Relaxed structures from a DFT study of these cases:
- MoCl5 adsorbed on a full inhibitor layer of butylamine (bound by BuNH2 → C4H10N* + ½ H2; 5.9 per nm²) on bare Mo(110)
- the reaction [C4H10N]* + MoCl5 → Cl* + [C4H10N]MoCl4 at a full inhibitor layer of butylamine (bound by BuNH2 → C4H10N* + ½ H2; 5.9 per nm²) on bare Mo(110)
- the reaction MoCl5 → MoCl5* (between the inhibitors) at a full inhibitor layer of butylamine (bound by BuNH2 → C4H10N* + ½ H2; 5.9 per nm²) on bare Mo(110)
- MoCl5 adsorbed on a full inhibitor layer of butylamine (bound by BuNH2 → C4H10N* + ½ H2; 5.9 per nm²), less one molecule per cell, on bare Mo(110)
- the reaction [C4H10N]* + MoCl5 → Cl* + [C4H10N]MoCl4* at a full inhibitor layer of butylamine (bound by BuNH2 → C4H10N* + ½ H2; 5.9 per nm²), less one molecule per cell, on bare Mo(110)
- the reaction MoCl5 → MoCl4* + Cl* at a full inhibitor layer of butylamine (bound by BuNH2 → C4H10N* + ½ H2; 5.9 per nm²), less one molecule per cell, on bare Mo(110)
- the reaction MoCl5 → MoCl5* (between the inhibitors) at a full inhibitor layer of butylamine (bound by BuNH2 → C4H10N* + ½ H2; 5.9 per nm²), less one molecule per cell, on bare Mo(110)

They can include metastable forms and reference structures, such as a clean host or a free molecule. Learned potentials proposed many of the starting structures, and made any amorphous part.

A slab (C32Cl5H80Mo89N8, net moment 0.8 μB), relaxed in r2SCAN+rVV10 with the first 44 atoms held:
214
Lattice="12.9631 0 0 -6.1003 11.8623 0 0 0 30" pbc="T T F"
Mo 6.482 0 6
Mo 9.15 0.539 6
Mo 11.819 1.078 6
Mo 1.525 1.618 6
Mo 4.194 2.157 6
Mo 6.863 2.696 6
Mo 9.532 3.235 6
Mo -0.762 3.774 6
Mo 1.906 4.314 6
Mo 4.575 4.853 6
Mo 7.244 5.392 6
Mo -3.05 5.931 6
Mo -0.381 6.47 6
Mo 2.288 7.01 6
Mo 4.957 7.549 6
Mo 7.625 8.088 6
Mo -2.669 8.627 6
Mo 0 9.166 6
Mo 2.669 9.706 6
Mo 5.338 10.245 6
Mo -4.957 10.784 6
Mo -2.288 11.323 6
Mo 0 0 8.223
Mo 2.669 0.539 8.223
Mo 5.338 1.078 8.223
Mo 8.007 1.618 8.223
Mo 10.676 2.157 8.223
Mo 0.381 2.696 8.223
Mo 3.05 3.235 8.223
Mo 5.719 3.774 8.223
Mo 8.388 4.314 8.223
Mo -1.906 4.853 8.223
Mo 0.763 5.392 8.223
Mo 3.431 5.931 8.223
Mo 6.1 6.47 8.223
Mo 8.769 7.01 8.223
Mo -1.525 7.549 8.223
Mo 1.144 8.088 8.223
Mo 3.813 8.627 8.223
Mo 6.482 9.166 8.223
Mo -3.813 9.706 8.223
Mo -1.144 10.245 8.223
Mo 1.525 10.784 8.223
Mo 4.194 11.323 8.223
Mo 11.827 1.1 10.433
Mo 1.534 1.614 10.441
Mo 4.178 2.156 10.416
Mo 1.899 4.298 10.437
Mo -2.661 8.591 10.45
Mo -0.021 9.164 10.409
Mo 5.344 10.227 10.414
Mo -4.922 10.739 10.372
Mo 6.497 0.037 10.454
Mo 9.169 0.569 10.465
Mo 6.861 2.73 10.453
Mo 9.55 3.254 10.52
Mo -0.755 3.775 10.513
Mo 4.578 4.884 10.46
Mo 7.26 5.414 10.455
Mo 9.912 5.909 10.472
Mo -0.389 6.436 10.483
Mo 2.276 7.013 10.485
Mo 4.936 7.541 10.497
Mo 7.625 8.062 10.474
Mo 2.667 9.701 10.479
Mo -2.296 11.31 10.463
Mo 5.738 3.801 12.517
Mo -1.57 7.586 12.546
Mo 6.392 9.181 12.518
Mo 1.429 10.726 12.482
Mo -6.016 11.814 12.453
Mo 2.752 0.589 12.581
Mo 5.261 1.098 12.621
Mo 3.045 3.249 12.561
Mo 3.426 5.843 12.616
Mo -1.107 10.238 12.571
Mo 4.306 11.355 12.621
Mo 10.747 2.144 12.681
Mo 0.445 2.658 12.739
Mo 8.393 4.289 12.652
Mo 0.747 5.422 12.704
Mo 8.684 7.082 12.657
Mo 1.175 8.062 12.671
Mo 3.723 8.685 12.701
Mo -3.799 9.69 12.725
Mo 7.893 1.718 12.75
Mo 6.097 6.431 12.808
Mo -1.925 4.964 12.875
N -2.183 9.377 14.259
Cl 2.541 11.753 14.338
N 6.362 1.5 14.38
N 4.597 6.218 14.396
N 7.49 6.947 14.43
N 9.539 4.555 14.458
N -0.461 5.451 14.491
N 2.362 8.157 14.462
H 9.564 3.558 14.632
H -2.314 8.421 14.615
Cl -4.44 11.365 14.623
H 6.428 0.541 14.725
Mo 12.377 0.61 14.744
H 2.497 7.179 14.714
Cl 5.142 10.034 14.656
H 4.522 7.158 14.787
N 0.405 2.473 14.908
H 7.517 6.04 14.882
H -0.403 4.578 15.002
H -0.454 2.984 15.111
H -0.228 7.45 15.091
H 7.531 8.936 15.069
Cl 10.506 1.913 15.23
H 4.565 4.279 15.165
H -0.465 10.115 15.239
H -1.829 11.232 15.184
H 3.016 1.83 15.267
H 6.576 3.351 15.347
C -1.562 10.18 15.343
C 4.388 5.299 15.524
C -0.52 6.488 15.536
C 7.266 7.957 15.474
H 2.098 9.943 15.523
C 6.291 2.32 15.598
H 1.543 3.987 15.711
H 9.541 6.199 15.734
H 6.199 8.004 15.71
C 2.096 8.878 15.716
C 9.334 5.134 15.786
H 3.324 5.326 15.811
H -1.551 6.604 15.895
H 5.26 2.344 15.974
C 1.318 2.95 15.977
H 8.273 5.033 16.064
H 1.082 8.643 16.058
C 2.64 2.246 16.214
H 8.247 1.823 16.342
H 1.42 6.231 16.448
H 3.349 3.032 16.484
H 4.094 8.742 16.52
H 6.251 5.292 16.626
C 7.209 1.749 16.673
H -1.788 4.48 16.74
C 0.366 6.157 16.737
H -3.887 7.863 16.656
H 7.006 0.673 16.762
C 5.212 5.608 16.768
C 7.995 7.776 16.795
C -1.92 9.785 16.769
H 0.748 2.962 16.914
C 10.101 4.501 16.945
H 5.237 6.693 16.916
C 3.066 8.604 16.864
H -1.846 8.697 16.885
H 0.205 5.108 17.002
H -2.956 10.061 16.986
H 2.042 0.361 17.116
H 9.803 3.458 17.065
Cl 12.401 0.158 17.152
H 7.808 6.777 17.197
H 2.983 7.563 17.2
C 2.689 1.21 17.335
H 3.713 0.832 17.373
H 7.766 9.812 17.468
H 0.051 10.112 17.548
H 2.805 10.583 17.648
H -0.947 11.533 17.56
H 0.238 8.046 17.781
C 7.536 8.802 17.817
C -0.967 10.456 17.753
H 6.444 8.768 17.887
C 7.076 2.378 18.049
H 7.303 3.448 17.985
H 4.684 3.884 17.95
C 4.648 4.973 18.032
C 0.097 6.984 17.987
C 2.815 9.555 18.033
H 3.585 5.233 18.117
H -2.9 6.282 18.174
C 9.841 5.214 18.268
H -0.955 6.868 18.264
H 6.04 2.302 18.398
H 8.772 5.159 18.505
H 1.819 9.37 18.45
H 9.038 1.716 18.705
C 2.318 1.771 18.703
H 1.261 2.037 18.752
H 4.831 9.775 18.782
H 2.909 2.659 18.947
H 2.027 6.787 18.967
C 8.002 1.705 19.055
H -3.728 8.584 19.147
C 3.853 9.45 19.14
H 7.722 0.657 19.192
H -1.246 4.645 19.191
H 6.442 5.139 19.244
C 0.975 6.576 19.164
C 8.143 8.566 19.192
C -1.322 10.211 19.21
C 5.387 5.422 19.285
C -2.316 4.607 19.408
H 0.888 5.505 19.37
H 5.345 6.509 19.392
H -1.329 9.142 19.44
H -2.314 10.604 19.441
H 2.492 1.028 19.485
H 3.94 8.423 19.506
H 10.383 3.558 19.556
H 7.848 7.592 19.592
H 7.827 9.333 19.902
H -0.605 10.691 19.88
H 7.966 2.192 20.031
H 3.588 10.083 19.989
H 0.696 7.114 20.072
H 4.96 4.977 20.186
H -2.486 5.136 20.348

A slab (C28ClH70Mo88N7), relaxed in r2SCAN+rVV10 with the first 44 atoms held:
194
Lattice="12.9631 0 0 -6.1003 11.8623 0 0 0 30" pbc="T T F"
Mo 6.482 0 6
Mo 9.15 0.539 6
Mo 11.819 1.078 6
Mo 1.525 1.618 6
Mo 4.194 2.157 6
Mo 6.863 2.696 6
Mo 9.532 3.235 6
Mo -0.762 3.774 6
Mo 1.906 4.314 6
Mo 4.575 4.853 6
Mo 7.244 5.392 6
Mo -3.05 5.931 6
Mo -0.381 6.47 6
Mo 2.288 7.01 6
Mo 4.957 7.549 6
Mo 7.625 8.088 6
Mo -2.669 8.627 6
Mo 0 9.166 6
Mo 2.669 9.706 6
Mo 5.338 10.245 6
Mo -4.957 10.784 6
Mo -2.288 11.323 6
Mo 0 0 8.223
Mo 2.669 0.539 8.223
Mo 5.338 1.078 8.223
Mo 8.007 1.618 8.223
Mo 10.676 2.157 8.223
Mo 0.381 2.696 8.223
Mo 3.05 3.235 8.223
Mo 5.719 3.774 8.223
Mo 8.388 4.314 8.223
Mo -1.906 4.853 8.223
Mo 0.763 5.392 8.223
Mo 3.431 5.931 8.223
Mo 6.1 6.47 8.223
Mo 8.769 7.01 8.223
Mo -1.525 7.549 8.223
Mo 1.144 8.088 8.223
Mo 3.813 8.627 8.223
Mo 6.482 9.166 8.223
Mo -3.813 9.706 8.223
Mo -1.144 10.245 8.223
Mo 1.525 10.784 8.223
Mo 4.194 11.323 8.223
Mo 1.525 1.623 10.439
Mo 4.184 2.157 10.411
Mo 1.921 4.321 10.422
Mo -0.003 9.155 10.412
Mo 5.343 10.222 10.44
Mo 6.485 0.009 10.468
Mo 9.162 0.539 10.453
Mo 11.818 1.08 10.459
Mo 6.863 2.701 10.469
Mo 9.538 3.243 10.506
Mo -0.741 3.794 10.463
Mo 4.596 4.872 10.459
Mo 7.261 5.415 10.453
Mo 9.9 5.909 10.47
Mo -0.397 6.453 10.474
Mo 2.282 7.001 10.468
Mo 4.941 7.538 10.484
Mo 7.615 8.074 10.489
Mo -2.668 8.621 10.471
Mo 2.659 9.698 10.464
Mo -4.961 10.787 10.452
Mo -2.294 11.321 10.462
Mo 3.068 3.23 12.543
Mo 5.77 3.779 12.527
Mo -1.551 7.54 12.53
Mo 1.449 10.742 12.506
Mo -6.068 11.851 12.548
Mo 2.678 0.581 12.567
Mo 5.363 1.082 12.646
Mo 10.808 2.164 12.558
Mo 0.412 2.688 12.557
Mo 3.425 5.842 12.609
Mo 3.748 8.74 12.628
Mo 6.453 9.227 12.562
Mo -1.179 10.269 12.64
Mo 4.149 11.323 12.594
Mo 8.415 4.265 12.651
Mo 0.767 5.41 12.672
Mo 8.733 7.1 12.665
Mo 1.135 8.063 12.655
Mo -3.785 9.714 12.693
Mo 7.965 1.575 12.784
Mo 6.083 6.442 12.785
Mo -1.898 4.863 12.864
N 6.535 1.182 14.439
N 9.616 4.269 14.448
N 4.558 6.196 14.383
N 7.437 6.983 14.402
N 2.409 8.478 14.361
N -2.513 10.219 14.402
N -0.425 5.281 14.468
H 3.485 0.461 14.619
Cl 9.889 0.979 14.582
H 9.716 3.283 14.67
H 6.596 0.228 14.793
H 4.447 7.115 14.809
H 2.504 7.582 14.838
H 7.502 6.117 14.93
H 7.217 9.03 14.854
H 2.159 10.494 14.889
H -0.33 4.397 14.965
H -0.313 7.316 14.961
H -2.405 9.396 14.991
H 4.832 4.249 15.11
H 6.653 3.076 15.322
C 7.092 8.043 15.35
C -2.655 11.402 15.258
C 4.39 5.194 15.448
C 2.207 9.508 15.385
C -0.459 6.348 15.476
H -4.764 11.188 15.485
C 6.357 2.057 15.608
H 3.319 4.978 15.586
H 6.035 7.971 15.638
C 9.413 4.912 15.746
H 9.626 5.98 15.656
H 1.945 1.715 15.869
H 5.293 2.096 15.892
H 1.24 9.361 15.887
H 4.262 9.829 15.914
H -1.76 11.524 15.889
H 8.353 4.825 16.047
H -1.446 6.404 15.954
H 1.595 6.321 16.139
C -3.908 11.465 16.116
H -4.019 8.372 16.419
C 3.329 9.54 16.416
H 8.239 1.575 16.493
H -1.663 4.288 16.579
C 0.593 6.19 16.568
C 7.921 8.033 16.628
C 1.96 0.993 16.698
H -0.198 0.853 16.836
C 7.187 1.581 16.79
H 6.063 5.528 16.787
C 4.968 5.603 16.797
H 3.478 8.517 16.791
H 9.967 3.218 16.949
C 10.242 4.278 16.857
H 0.566 5.156 16.943
H -3.843 10.725 16.921
H 6.924 0.536 17.006
H 4.736 6.66 16.985
H 8.007 7 16.984
H 2.935 11.489 17.207
H 2.805 1.274 17.339
H 0.338 8.179 17.348
H 7.09 9.882 17.349
C 0.656 1.087 17.48
C 3.039 10.47 17.586
H 4.555 3.707 17.72
C 0.379 7.154 17.73
C 7.277 8.87 17.723
H 7.212 3.464 17.82
H 0.501 2.089 17.886
C 4.389 4.768 17.931
H 3.302 4.904 17.944
H 6.292 8.447 17.947
H 2.069 10.203 18.025
C 7.027 2.408 18.055
H -2.751 6.052 18.069
C 10.058 4.974 18.2
H -0.602 6.96 18.177
H 0.645 0.384 18.318
H 5.078 10.758 18.26
H 5.994 2.351 18.409
H 2.446 7.259 18.387
H 9.02 4.857 18.534
C 4.114 10.441 18.663
H 9.009 1.988 18.829
C 1.456 7.049 18.801
H -3.874 9.373 18.811
H -0.914 4.607 18.971
C 8.108 8.926 18.996
H 4.24 9.433 19.069
C 7.968 1.951 19.161
H 1.488 6.044 19.23
C -1.954 4.447 19.267
H 6.055 4.992 19.304
C 4.971 5.134 19.288
H 10.874 3.374 19.42
H 8.277 7.922 19.396
H 7.756 0.919 19.45
H 4.774 6.184 19.524
H 3.863 11.106 19.492
H 1.282 7.753 19.617
H 7.615 9.516 19.772
H 7.878 2.574 20.053
H 4.544 4.527 20.089
H -2.108 4.944 20.227

A molecule (C4Cl4H10MoN, net moment 1 μB), relaxed in r2SCAN+rVV10:
20
C4Cl4H10MoN
C 0.141 -1.851 1.225
C 1.24 -1.181 0.411
C 1.485 0.277 0.791
C 0.265 1.181 0.62
N -0.175 1.193 -0.77
H 0.064 -2.91 0.976
H 0.344 -1.775 2.296
H -0.836 -1.404 1.038
H 2.178 -1.728 0.54
H 0.997 -1.244 -0.655
H 2.315 0.681 0.202
H 1.79 0.345 1.841
H -0.561 0.861 1.249
H 0.521 2.208 0.903
H 0.595 1.388 -1.408
Mo -1.789 0.853 -1.673
Cl -0.587 1.117 -3.654
Cl -2.071 -1.35 -2.124
Cl -2.942 0.61 0.325
Cl -2.974 2.728 -2.134
